Relaxed structures from a DFT study of an adlayer of dmap on Si-terminated NiSi2(111)

They can include metastable forms and reference structures, such as a clean host or a free molecule. Learned potentials proposed many of the starting structures, and made any amorphous part.

A slab (C35H84N7Ni48O7Si96), relaxed in rev-vdW-DF2 with the first 72 atoms held:
277
Lattice="13.3188 0 0 -6.6594 11.5344 0 0 0 32.5" pbc="T T F"
Si 2.22 0 6
Si 8.879 0 6
Si -1.11 1.922 6
Si 5.549 1.922 6
Si 2.22 3.845 6
Si 8.879 3.845 6
Si -1.11 5.767 6
Si 5.55 5.767 6
Si -4.44 7.69 6
Si 2.22 7.69 6
Si -1.11 9.612 6
Si 5.55 9.612 6
Ni 4.44 0 6.785
Ni 11.099 0 6.785
Ni 1.11 1.922 6.785
Ni 7.769 1.922 6.785
Ni -2.22 3.845 6.785
Ni 4.44 3.845 6.785
Ni 1.11 5.767 6.785
Ni 7.769 5.767 6.785
Ni -2.22 7.69 6.785
Ni 4.44 7.69 6.785
Ni -5.549 9.612 6.785
Ni 1.11 9.612 6.785
Si 0 0 7.57
Si 6.659 0 7.57
Si 3.33 1.922 7.57
Si 9.989 1.922 7.57
Si 0 3.845 7.57
Si 6.659 3.845 7.57
Si -3.33 5.767 7.57
Si 3.33 5.767 7.57
Si 0 7.69 7.57
Si 6.659 7.69 7.57
Si -3.33 9.612 7.57
Si 3.33 9.612 7.57
Si 4.44 0 9.139
Si 11.099 0 9.139
Si 1.11 1.922 9.139
Si 7.769 1.922 9.139
Si -2.22 3.845 9.139
Si 4.44 3.845 9.139
Si 1.11 5.767 9.139
Si 7.769 5.767 9.139
Si -2.22 7.69 9.139
Si 4.44 7.69 9.139
Si -5.549 9.612 9.139
Si 1.11 9.612 9.139
Ni 0 0 9.924
Ni 6.659 0 9.924
Ni 3.33 1.922 9.924
Ni 9.989 1.922 9.924
Ni 0 3.845 9.924
Ni 6.659 3.845 9.924
Ni -3.33 5.767 9.924
Ni 3.33 5.767 9.924
Ni 0 7.69 9.924
Ni 6.659 7.69 9.924
Ni -3.33 9.612 9.924
Ni 3.33 9.612 9.924
Si 2.22 0 10.709
Si 8.879 0 10.709
Si -1.11 1.922 10.709
Si 5.549 1.922 10.709
Si 2.22 3.845 10.709
Si 8.879 3.845 10.709
Si -1.11 5.767 10.709
Si 5.55 5.767 10.709
Si -4.44 7.69 10.709
Si 2.22 7.69 10.709
Si -1.11 9.612 10.709
Si 5.55 9.612 10.709
Si 0.007 0.035 12.287
Si 6.675 0.019 12.29
Si 3.341 1.939 12.299
Si 10 1.931 12.297
Si -0.002 3.859 12.293
Si 6.678 3.853 12.313
Si -3.325 5.764 12.299
Si 3.332 5.769 12.3
Si -0.007 7.694 12.29
Si 6.678 7.705 12.292
Si -3.323 9.622 12.284
Si 3.334 9.63 12.284
Ni 2.229 0.015 13.036
Ni 5.566 1.927 13.045
Ni 2.215 3.849 13.039
Ni 8.901 3.835 13.046
Ni 5.563 5.789 13.034
Ni -4.431 7.694 13.047
Ni 2.213 7.696 13.032
Ni -1.108 9.632 13.039
Ni 5.56 9.64 13.025
Ni 8.887 0.006 13.052
Ni -1.106 1.951 13.058
Ni -1.114 5.764 13.053
Si 4.442 3.853 13.825
Si -2.211 7.686 13.836
Si 4.444 7.707 13.78
Si -5.539 9.62 13.818
Si 1.106 9.624 13.845
Si 4.443 0.015 13.859
Si 11.102 0.031 13.854
Si 1.106 1.934 13.877
Si 7.783 1.922 13.91
Si 1.099 5.759 13.862
Si 7.791 5.753 13.863
Si -2.22 3.849 13.961
Si 2.234 0.018 15.441
Si 2.21 7.679 15.424
Si -1.109 9.649 15.438
Si 5.568 9.652 15.415
Si 8.888 0.014 15.503
Si 5.546 1.937 15.52
Si -1.116 1.965 15.524
Si 2.201 3.846 15.526
Si 8.907 3.805 15.544
Si -1.132 5.747 15.516
Si 5.561 5.787 15.505
Si -4.422 7.671 15.484
Ni 4.454 7.734 16.023
Ni 4.439 0.03 16.146
Ni 11.108 0.024 16.134
Ni 4.43 3.88 16.075
Ni 7.788 5.733 16.126
Ni 1.09 5.757 16.139
Ni -2.206 7.723 16.1
Ni -5.523 9.622 16.085
Ni 1.109 9.605 16.128
Ni 1.111 1.924 16.162
Ni 7.76 1.89 16.198
Ni -2.216 3.849 16.276
Si 3.334 9.597 16.836
Si 0.016 0.004 16.857
Si 6.629 3.819 16.949
Si 3.316 5.845 16.938
Si -0.013 7.696 16.853
Si 6.677 7.723 16.893
Si -3.314 9.643 16.901
Si 3.31 1.964 16.998
Si -0.009 11.478 17.045
Si -3.329 5.83 17.071
Si 9.998 1.9 17.166
Si 0.051 3.821 17.198
O 3.628 6.223 18.54
O 6.556 7.761 18.551
O 3.247 2.074 18.679
H 4.37 4.255 18.655
O -3.336 6.323 18.685
O -0.081 11.395 18.727
O 10.048 1.838 18.845
H 4.288 11.011 18.814
O 0.251 3.994 18.852
N 6.385 3.806 18.957
H 7.82 5.355 19.034
H -5.08 8.886 18.985
H 6.141 10.177 19.019
H -0.549 1.465 19.142
H 6.121 5.889 19.134
H 1.545 7.626 19.122
H 7.036 1.799 19.248
H -1.459 5.596 19.214
H 0.857 5.978 19.151
H -0.939 9.547 19.188
H 1.325 0.102 19.315
H 5.127 1.52 19.298
H 8.649 0.449 19.414
H 8.281 3.056 19.37
C 4.963 3.688 19.376
C 6.832 5.123 19.444
C 4.382 2.291 19.535
C 7.336 8.498 19.495
H 1.591 9.521 19.481
C 7.244 2.807 19.607
H 10.26 3.863 19.613
C -2.404 5.888 19.705
C 1.516 6.677 19.67
C -0.378 10.358 19.692
C 9.612 0.817 19.793
H 1.487 2.679 19.835
C 2.919 6.138 19.781
C 3.952 11.226 19.834
C 6.441 9.638 19.941
C 0.496 3.125 20.002
C -0.556 2.059 20.069
H 2.887 5.078 20.095
H 11.774 2.505 20.18
H 3.5 10.304 20.223
H -4.252 10.516 20.16
H 4.907 4.214 20.341
H -1.183 7.56 20.34
C 0.909 9.833 20.282
C -5.112 11.204 20.305
H -2.256 11.164 20.336
C 10.333 4.659 20.363
H 8.383 6.817 20.369
H 5.531 9.205 20.383
H 6.875 5.079 20.546
H 4.818 11.485 20.451
H -2.909 7.812 20.597
H 3.587 8.01 20.581
H 7.084 2.87 20.697
H 4.798 6.725 20.716
H 1.12 6.854 20.677
C -2.101 7.06 20.683
C 7.759 7.655 20.681
H 9.33 4.859 20.768
C 3.717 6.94 20.819
N 7.026 10.586 20.846
C -1.25 11.045 20.76
H 5.842 0.518 20.888
H -0.397 1.388 20.919
H 0.701 8.984 20.944
H 1.401 10.615 20.871
H 1.865 0.482 20.96
C 3.926 2.192 20.981
H 9.349 2.534 21.08
H -0.294 4.77 21.149
H 3.476 1.229 21.219
C 9.368 1.448 21.204
H 3.194 2.984 21.183
H -2.342 4.317 21.181
C 0.49 4.01 21.277
H 6.887 7.295 21.25
H 1.449 4.561 21.379
H 8.358 8.278 21.356
H 8.348 1.157 21.548
H 4.783 2.345 21.657
H -3.347 9.81 21.898
N -1.892 6.626 22.073
N -1.34 10.395 22.071
H 1.531 1.71 22.239
N 3.236 6.672 22.178
H 3.431 10.608 22.228
N 10.342 1.168 22.262
H 4.072 4.743 22.253
H 0.182 6.938 22.344
C 6.962 10.35 22.271
H 9.411 6.094 22.401
N 0.182 3.296 22.526
H 2.445 8.588 22.504
H 5.99 9.891 22.51
C -2.685 10.318 22.609
H -0.821 8.389 22.659
H -5.57 9.685 22.687
H 0.589 10.959 22.71
H 10.601 3.191 22.789
C -0.778 7.291 22.75
H -6.298 11.309 22.811
C 4.028 5.66 22.855
C -3.092 6.634 22.896
H -3.125 11.312 22.853
C 3.46 11.438 22.941
C 1.256 2.447 22.999
C 3.107 7.863 22.998
H 5.075 5.997 23.05
H -3.462 7.654 23.134
C -0.447 10.975 23.061
H 4.084 8.361 23.203
H 5.948 0.497 23.305
C 10.343 2.233 23.253
H 2.172 3.024 23.274
H -1.025 4.836 23.262
H -2.671 9.73 23.54
H 2.508 11.434 23.524
C -0.178 4.222 23.586
H 4.282 11.251 23.648
H 9.353 2.336 23.764
H 3.565 5.403 23.82
H -0.791 7.017 23.816
H 0.924 1.902 23.897
H 0.665 4.899 23.864
H -2.884 6.124 23.852
H 11.099 2.015 24.021
H 2.656 7.597 23.967
H -0.496 10.391 23.993
H -0.462 3.655 24.486

A slab (C35H84N7Ni48O7Si96), relaxed in rev-vdW-DF2 with the first 72 atoms held:
277
Lattice="13.3188 0 0 -6.6594 11.5344 0 0 0 32.5" pbc="T T F"
Si 2.22 0 6
Si 8.879 0 6
Si -1.11 1.922 6
Si 5.549 1.922 6
Si 2.22 3.845 6
Si 8.879 3.845 6
Si -1.11 5.767 6
Si 5.55 5.767 6
Si -4.44 7.69 6
Si 2.22 7.69 6
Si -1.11 9.612 6
Si 5.55 9.612 6
Ni 4.44 0 6.785
Ni 11.099 0 6.785
Ni 1.11 1.922 6.785
Ni 7.769 1.922 6.785
Ni -2.22 3.845 6.785
Ni 4.44 3.845 6.785
Ni 1.11 5.767 6.785
Ni 7.769 5.767 6.785
Ni -2.22 7.69 6.785
Ni 4.44 7.69 6.785
Ni -5.549 9.612 6.785
Ni 1.11 9.612 6.785
Si 0 0 7.57
Si 6.659 0 7.57
Si 3.33 1.922 7.57
Si 9.989 1.922 7.57
Si 0 3.845 7.57
Si 6.659 3.845 7.57
Si -3.33 5.767 7.57
Si 3.33 5.767 7.57
Si 0 7.69 7.57
Si 6.659 7.69 7.57
Si -3.33 9.612 7.57
Si 3.33 9.612 7.57
Si 4.44 0 9.139
Si 11.099 0 9.139
Si 1.11 1.922 9.139
Si 7.769 1.922 9.139
Si -2.22 3.845 9.139
Si 4.44 3.845 9.139
Si 1.11 5.767 9.139
Si 7.769 5.767 9.139
Si -2.22 7.69 9.139
Si 4.44 7.69 9.139
Si -5.549 9.612 9.139
Si 1.11 9.612 9.139
Ni 0 0 9.924
Ni 6.659 0 9.924
Ni 3.33 1.922 9.924
Ni 9.989 1.922 9.924
Ni 0 3.845 9.924
Ni 6.659 3.845 9.924
Ni -3.33 5.767 9.924
Ni 3.33 5.767 9.924
Ni 0 7.69 9.924
Ni 6.659 7.69 9.924
Ni -3.33 9.612 9.924
Ni 3.33 9.612 9.924
Si 2.22 0 10.709
Si 8.879 0 10.709
Si -1.11 1.922 10.709
Si 5.549 1.922 10.709
Si 2.22 3.845 10.709
Si 8.879 3.845 10.709
Si -1.11 5.767 10.709
Si 5.55 5.767 10.709
Si -4.44 7.69 10.709
Si 2.22 7.69 10.709
Si -1.11 9.612 10.709
Si 5.55 9.612 10.709
Si 0.009 0.029 12.289
Si 6.675 0.015 12.289
Si 3.345 1.941 12.299
Si 9.989 1.936 12.297
Si -0.004 3.863 12.294
Si 6.672 3.861 12.308
Si -3.327 5.77 12.302
Si 3.333 5.782 12.3
Si 0.002 7.698 12.29
Si 6.678 7.706 12.288
Si -3.32 9.617 12.285
Si 3.338 9.632 12.287
Ni 2.238 0.013 13.037
Ni -1.113 1.949 13.045
Ni 5.569 1.929 13.047
Ni 8.886 3.847 13.045
Ni 2.216 3.858 13.03
Ni -1.111 5.772 13.048
Ni 5.561 5.798 13.025
Ni 2.224 7.708 13.049
Ni -1.103 9.625 13.039
Ni 5.565 9.634 13.029
Ni 8.882 0.008 13.053
Ni -4.433 7.692 13.054
Si 11.099 0.019 13.836
Si 1.106 1.937 13.837
Si 4.447 3.866 13.799
Si -2.215 7.69 13.844
Si 4.454 7.709 13.826
Si -5.536 9.617 13.831
Si 4.456 0.006 13.854
Si 7.786 1.925 13.919
Si 11.087 3.856 13.918
Si 1.102 5.774 13.861
Si 7.776 5.764 13.889
Si 1.107 9.628 13.87
Si 2.253 0.017 15.437
Si -1.097 9.633 15.442
Si 5.587 9.636 15.425
Si 8.881 0.017 15.507
Si 5.566 1.934 15.501
Si -1.133 1.961 15.496
Si 8.87 3.832 15.541
Si 2.195 3.866 15.509
Si -1.133 5.751 15.509
Si 5.55 5.808 15.501
Si 2.223 7.695 15.452
Si 8.878 7.674 15.499
Ni 4.43 3.89 16.039
Ni 4.478 0.014 16.142
Ni 11.114 0.006 16.104
Ni 1.101 1.935 16.104
Ni 1.092 5.773 16.138
Ni -2.216 7.712 16.114
Ni 4.47 7.738 16.09
Ni -5.506 9.63 16.105
Ni 7.764 1.898 16.217
Ni 11.072 3.856 16.208
Ni 7.745 5.757 16.163
Ni 1.106 9.62 16.168
Si 0.03 0.016 16.831
Si 3.335 1.961 16.857
Si -0.023 7.699 16.864
Si -3.298 9.646 16.911
Si 3.346 9.611 16.852
Si 6.582 3.808 16.958
Si 3.319 5.829 16.962
Si 9.953 5.817 17.045
Si 6.687 7.778 17.036
Si 10.026 1.893 17.117
Si -0.017 3.82 17.115
Si 0.016 11.499 17.144
O 3.249 2.065 18.509
O 3.61 6.14 18.583
O -3.447 6.205 18.68
O 6.605 8 18.698
O 10.225 1.777 18.777
O -0.067 3.914 18.785
H 4.683 11.021 18.84
O -0.01 11.478 18.852
H -0.502 1.425 18.964
N 6.322 3.757 18.968
H 4.298 4.242 18.989
H 7.663 5.388 19.032
H 5.927 5.842 19.016
H -1.465 5.743 19.12
H 1.415 7.466 19.119
H 8.3 3.094 19.192
H 0.866 5.776 19.162
H -4.756 8.54 19.182
H 1.642 9.477 19.248
H 8.871 0.324 19.298
H 4.999 1.351 19.348
H -0.928 9.682 19.321
H 7.197 10.549 19.319
H 7.078 1.815 19.419
C 6.663 5.13 19.398
C 4.274 2.165 19.5
H 1.537 2.86 19.507
C 4.947 3.534 19.511
H 10.582 3.748 19.473
C 7.31 2.867 19.603
C -2.427 5.856 19.647
C 9.806 0.734 19.706
C 1.46 6.529 19.684
C 7.571 8.46 19.669
C 0.518 3.084 19.84
C 2.899 6.104 19.826
C -0.234 10.403 19.799
C 4.196 11.178 19.808
C -0.27 1.808 19.966
H 3.74 10.219 20.099
C 10.517 4.523 20.244
H 2.934 5.067 20.205
C 1.077 9.736 20.153
C 7.092 9.83 20.156
H -1.451 7.651 20.344
H 6.02 9.724 20.36
H -3.752 10.608 20.387
H 0.307 1.032 20.491
H 12.12 1.969 20.52
H 6.643 5.14 20.499
H 4.953 11.451 20.547
H 5.027 3.858 20.564
H 9.484 4.556 20.625
H 8.146 6.571 20.571
H -3.192 7.642 20.608
H 3.446 8.05 20.557
H 2.793 1.217 20.739
H 7.31 3.08 20.685
H 1.036 6.684 20.687
H 4.745 6.854 20.688
C -2.289 7.013 20.667
H 0.885 8.82 20.725
H 4.991 0.117 20.835
C 3.511 2.037 20.811
C 3.655 6.999 20.816
C 7.644 7.5 20.841
H 1.668 10.408 20.783
H 9.344 2.433 20.937
H 2.946 2.96 20.988
H -0.151 4.753 21.023
C 9.471 1.359 21.093
H -2.13 4.245 21.063
C -0.924 10.897 21.099
C 0.536 3.908 21.16
H 6.636 7.291 21.227
H 1.538 4.361 21.321
N -5.597 10.383 21.35
H 8.496 0.946 21.421
C -4.155 10.36 21.383
H -1.492 10.033 21.487
H 4.159 1.886 21.677
H 8.216 7.951 21.655
H -3.722 9.382 21.685
H 6.137 1.92 21.931
N -2.009 6.569 22.042
H -3.785 11.1 22.112
N 10.46 1.216 22.174
H 1.158 1.413 22.169
H 3.797 4.717 22.184
N 3.222 6.745 22.193
H -0.22 7.653 22.201
H 3.71 10.644 22.215
N -0.044 11.418 22.163
H 9.412 5.669 22.325
N 0.106 3.234 22.393
H 6.026 10.1 22.538
H 10.523 3.27 22.646
H 2.744 8.743 22.605
C 7.118 10.098 22.636
C 6.232 1.167 22.721
C 3.926 5.623 22.791
C -1.148 7.482 22.764
C 1.008 2.215 22.899
H 5.02 5.817 22.9
C -3.184 6.293 22.86
H 0.572 9.534 22.894
C 3.679 11.498 22.898
C 3.328 7.921 23.038
H -1.639 8.457 22.961
C 10.347 2.305 23.131
H -0.822 4.973 23.08
H 7.421 9.125 23.083
H 2.004 2.631 23.19
H -3.701 7.225 23.182
H 4.379 8.271 23.17
H 5.279 1.13 23.298
C 0.161 10.482 23.257
H 7.021 1.509 23.41
C -0.093 4.235 23.431
H -5.92 10.884 23.357
H 2.731 11.438 23.478
H 9.344 2.332 23.627
H 4.512 11.402 23.612
H 0.854 4.77 23.691
H -0.874 7.052 23.741
H 0.562 1.77 23.803
H 3.513 5.414 23.79
H -2.874 5.756 23.772
H -0.781 10.27 23.811
H 11.105 2.179 23.918
H 2.921 7.697 24.037
H 0.876 10.908 23.975
H -0.466 3.752 24.347

A slab (C35H84N7Ni48O7Si96), relaxed in rev-vdW-DF2 with the first 72 atoms held:
277
Lattice="13.3188 0 0 -6.6594 11.5344 0 0 0 32.5" pbc="T T F"
Si 2.22 0 6
Si 8.879 0 6
Si -1.11 1.922 6
Si 5.549 1.922 6
Si 2.22 3.845 6
Si 8.879 3.845 6
Si -1.11 5.767 6
Si 5.55 5.767 6
Si -4.44 7.69 6
Si 2.22 7.69 6
Si -1.11 9.612 6
Si 5.55 9.612 6
Ni 4.44 0 6.785
Ni 11.099 0 6.785
Ni 1.11 1.922 6.785
Ni 7.769 1.922 6.785
Ni -2.22 3.845 6.785
Ni 4.44 3.845 6.785
Ni 1.11 5.767 6.785
Ni 7.769 5.767 6.785
Ni -2.22 7.69 6.785
Ni 4.44 7.69 6.785
Ni -5.549 9.612 6.785
Ni 1.11 9.612 6.785
Si 0 0 7.57
Si 6.659 0 7.57
Si 3.33 1.922 7.57
Si 9.989 1.922 7.57
Si 0 3.845 7.57
Si 6.659 3.845 7.57
Si -3.33 5.767 7.57
Si 3.33 5.767 7.57
Si 0 7.69 7.57
Si 6.659 7.69 7.57
Si -3.33 9.612 7.57
Si 3.33 9.612 7.57
Si 4.44 0 9.139
Si 11.099 0 9.139
Si 1.11 1.922 9.139
Si 7.769 1.922 9.139
Si -2.22 3.845 9.139
Si 4.44 3.845 9.139
Si 1.11 5.767 9.139
Si 7.769 5.767 9.139
Si -2.22 7.69 9.139
Si 4.44 7.69 9.139
Si -5.549 9.612 9.139
Si 1.11 9.612 9.139
Ni 0 0 9.924
Ni 6.659 0 9.924
Ni 3.33 1.922 9.924
Ni 9.989 1.922 9.924
Ni 0 3.845 9.924
Ni 6.659 3.845 9.924
Ni -3.33 5.767 9.924
Ni 3.33 5.767 9.924
Ni 0 7.69 9.924
Ni 6.659 7.69 9.924
Ni -3.33 9.612 9.924
Ni 3.33 9.612 9.924
Si 2.22 0 10.709
Si 8.879 0 10.709
Si -1.11 1.922 10.709
Si 5.549 1.922 10.709
Si 2.22 3.845 10.709
Si 8.879 3.845 10.709
Si -1.11 5.767 10.709
Si 5.55 5.767 10.709
Si -4.44 7.69 10.709
Si 2.22 7.69 10.709
Si -1.11 9.612 10.709
Si 5.55 9.612 10.709
Si 0.005 0.036 12.286
Si 6.675 0.015 12.291
Si 3.342 1.941 12.295
Si 9.994 1.936 12.297
Si -0.008 3.861 12.292
Si 6.681 3.857 12.314
Si -3.328 5.768 12.299
Si 3.33 5.778 12.3
Si -0.01 7.696 12.289
Si 6.678 7.709 12.292
Si -3.322 9.618 12.283
Si 3.333 9.637 12.284
Ni 2.233 0.014 13.027
Ni 5.566 1.926 13.04
Ni 2.213 3.854 13.034
Ni 5.564 5.794 13.032
Ni -4.431 7.694 13.05
Ni 2.21 7.709 13.033
Ni -1.109 9.626 13.043
Ni 5.561 9.647 13.028
Ni 8.884 0.009 13.056
Ni -1.112 1.952 13.054
Ni 8.901 3.843 13.056
Ni -1.118 5.765 13.053
Si 1.105 1.931 13.845
Si 4.445 3.856 13.805
Si 1.097 5.77 13.846
Si 4.443 7.715 13.771
Si -5.536 9.621 13.816
Si 4.445 0.011 13.851
Si 11.096 0.037 13.863
Si 7.782 1.928 13.911
Si 7.79 5.76 13.88
Si -2.215 7.684 13.854
Si 1.1 9.633 13.866
Si -2.222 3.849 13.973
Si 2.243 0.015 15.427
Si 2.203 7.709 15.425
Si -1.112 9.639 15.448
Si 5.574 9.671 15.42
Si 8.88 0.03 15.512
Si 5.545 1.935 15.504
Si -1.116 1.963 15.519
Si 2.195 3.854 15.504
Si -1.134 5.749 15.514
Si 5.557 5.799 15.501
Si -4.428 7.673 15.495
Si 8.906 3.824 15.565
Ni 4.45 7.753 16.01
Ni 4.448 0.02 16.133
Ni 11.103 0.035 16.148
Ni 1.118 1.915 16.112
Ni 4.424 3.881 16.05
Ni 7.774 5.749 16.15
Ni 1.095 5.779 16.116
Ni -2.217 7.707 16.129
Ni -5.516 9.633 16.08
Ni 7.748 1.908 16.199
Ni 1.094 9.635 16.162
Ni -2.209 3.846 16.295
Si 3.335 9.613 16.837
Si 0.028 0.019 16.87
Si 3.32 1.959 16.947
Si 6.603 3.816 16.948
Si 3.324 5.849 16.902
Si -0.019 7.7 16.859
Si 6.66 7.763 16.909
Si -3.316 9.647 16.903
Si 0.093 3.832 17.134
Si -3.334 5.814 17.107
Si -0.025 11.53 17.104
Si 9.963 1.895 17.181
O 3.681 6.232 18.494
O 3.242 2.014 18.616
O 6.458 7.957 18.553
O 0.568 3.914 18.743
H 4.299 4.244 18.668
O -3.451 6.201 18.744
O -0.172 11.533 18.803
O 9.912 1.831 18.855
N 6.321 3.814 18.945
H 4.285 11.013 18.861
H -0.946 1.645 19.018
H 7.739 5.374 19.014
H 6.029 5.91 19.007
H -5.057 8.884 19.012
H 1.587 7.586 19.066
H 1.412 9.514 19.148
H -1.159 9.748 19.124
H 0.928 5.929 19.154
H 6.476 10.513 19.181
H 6.986 1.838 19.388
H 8.236 3.099 19.362
C 4.902 3.673 19.377
C 6.73 5.163 19.384
H -1.592 5.577 19.432
H 8.584 0.401 19.481
H 5.055 1.504 19.45
C 7.321 8.578 19.515
C 4.295 2.29 19.554
C 7.207 2.874 19.65
H -1.679 3.138 19.623
C 1.583 6.655 19.64
C 2.996 6.158 19.745
C -0.473 10.415 19.68
C 9.547 0.8 19.823
H 1.232 2.285 19.817
C -0.921 2.379 19.835
C -2.535 5.987 19.842
C 0.425 3.033 19.89
C 3.916 11.23 19.869
H -1.339 7.769 20.005
C 0.808 9.709 20.042
C 6.567 9.798 20.027
H 2.994 5.109 20.084
H -4.625 11.399 20.101
H 9.901 4.082 20.165
H -3.063 8.042 20.247
H 4.864 4.192 20.346
H 8.228 6.79 20.302
H 5.555 9.46 20.282
H 3.466 10.303 20.255
H 6.723 5.167 20.485
C -2.234 7.368 20.512
H 0.577 8.762 20.539
H 4.756 11.501 20.515
H 4.861 6.811 20.641
C 7.634 7.633 20.65
H 3.609 8.054 20.556
H 7.082 3.034 20.734
H 1.211 6.856 20.652
H 4.794 0.147 20.772
H 12.123 1.872 20.767
C 10.171 4.956 20.769
C 3.78 6.985 20.771
H 1.37 10.329 20.751
C 3.652 2.281 20.93
H -4.118 9.904 20.918
H 2.902 3.077 20.976
H -0.085 4.775 20.982
C -4.776 10.792 21.01
C -1.206 10.837 20.984
H 3.157 1.335 21.147
H 9.379 2.532 21.108
C 0.603 3.928 21.123
H 1.618 4.366 21.11
H 6.714 7.282 21.137
C 9.33 1.448 21.231
N 7.137 10.491 21.166
H 9.271 5.33 21.276
H -1.859 9.987 21.255
H 8.216 8.159 21.403
H -2.427 4.63 21.529
H 8.304 1.195 21.565
H 4.392 2.485 21.71
H 0.312 1.297 21.865
H -0.109 6.628 21.877
H -4.429 11.354 21.888
N -2.019 7.466 21.954
N 3.339 6.661 22.135
N -0.336 11.152 22.135
H 6.093 1.706 22.189
H 4.432 4.864 22.248
N 10.284 1.093 22.294
H 3.038 10.605 22.312
N 0.309 3.345 22.443
H 2.304 8.463 22.415
C -0.975 6.674 22.548
H 5.64 9.912 22.496
C 6.73 10.058 22.49
H -3.713 8.547 22.57
H 0.016 9.121 22.568
C 0.654 1.952 22.674
C 5.987 0.834 22.847
H 1.746 1.8 22.824
H 10.951 3.037 22.765
H -1.272 5.634 22.796
C 4.266 5.783 22.828
H -3.826 6.797 22.947
C -3.132 7.661 22.855
C 3.022 7.823 22.945
H 7.197 9.119 22.856
H 5.257 6.262 23.012
C 3.217 11.43 23.01
C -0.25 10.049 23.082
C 10.452 2.185 23.243
H 3.917 8.437 23.197
H 6.968 10.847 23.221
H 4.957 0.83 23.273
H 0.804 5.21 23.322
C 0.913 4.137 23.508
H -0.644 7.144 23.493
H 8.941 0.055 23.593
H 0.158 1.625 23.603
H 2.003 3.928 23.604
H -1.215 9.873 23.61
H 6.692 0.967 23.683
H 9.484 2.521 23.687
H 4.009 11.127 23.712
H 3.845 5.488 23.801
H 0.519 10.268 23.838
H 2.559 7.501 23.891
H -2.726 7.856 23.861
H 11.096 1.849 24.07
H 0.438 3.89 24.472
